Relaxed surfaces of ZrRu3B (Pm-3m)

Miller indices refer to the conventional cell with roughly a = 4.1 Å. A slab's termination, or an adsorbate's site, needn't be the most stable one. Unless it was free, the lattice is the bulk crystal's, which may come from another functional.

A (111) slab (4 B, 12 Ru and 4 Zr atoms), relaxed in RPBE with the first 11 atoms held:
20
Lattice="5.8622 0 0 2.9311 5.0768 0 0 0 23.3764" pbc="T T F"
B 0 0 6.317
Ru 5.862 1.62 7.536
Ru 4.334 4.267 7.536
Ru 7.39 4.267 7.536
Zr 2.931 1.692 7.645
B 5.862 3.385 8.643
Zr 0 0 9.84
Ru 2.931 0 9.84
Ru 1.466 2.538 9.84
Ru 4.397 2.538 9.84
B 2.931 1.692 11.036
Zr 5.862 3.385 12.25
Ru 1.467 0.847 12.27
Ru 4.396 0.847 12.27
Ru 2.931 3.383 12.27
B 0 0 13.608
Zr 2.931 1.692 14.452
Ru 5.862 1.814 14.533
Ru 4.502 4.17 14.533
Ru 7.222 4.17 14.533

A (111) slab (4 B, 12 Ru and 4 Zr atoms), relaxed in RPBE with the first 14 atoms held:
20
Lattice="5.8622 0 0 2.9311 5.0768 0 0 0 23.3764" pbc="T T F"
Ru 5.862 1.812 6.367
Ru 4.5 4.171 6.367
Ru 7.224 4.171 6.367
Zr 2.931 1.692 6.454
B 0 0 7.296
Ru 1.466 0.846 8.643
Ru 4.397 0.846 8.643
Ru 2.931 3.385 8.643
Zr 5.862 3.385 8.643
B 2.931 1.692 9.84
Zr 0 0 11.036
Ru 2.931 0 11.036
Ru 1.466 2.538 11.036
Ru 4.397 2.538 11.036
B 5.862 3.385 12.262
Zr 2.931 1.692 13.231
Ru 5.862 1.615 13.346
Ru 4.33 4.269 13.346
Ru 7.395 4.269 13.346
B 0 0 14.574

A (111) slab with CO added as an adsorbate (4 B, 1 C, 1 O, 12 Ru and 4 Zr atoms), relaxed in RPBE with the first 11 atoms held:
22
Lattice="5.8622 0 0 2.9311 5.0768 0 0 0 23.3764" pbc="T T F"
B 0 0 6.317
Ru 5.862 1.62 7.536
Ru 4.334 4.267 7.536
Ru 7.39 4.267 7.536
Zr 2.931 1.692 7.645
B 5.862 3.385 8.643
Zr 0 0 9.84
Ru 2.931 0 9.84
Ru 1.466 2.538 9.84
Ru 4.397 2.538 9.84
B 2.931 1.692 11.036
Ru 1.457 0.855 12.27
Ru 4.386 0.852 12.273
Ru 2.92 3.387 12.271
Zr 5.896 3.364 12.252
B 2.934 5.074 13.593
Zr 2.903 1.709 14.46
Ru 5.862 1.805 14.529
Ru 7.231 4.172 14.529
Ru 4.501 4.169 14.637
C 4.827 3.993 16.494
O 4.938 3.937 17.658
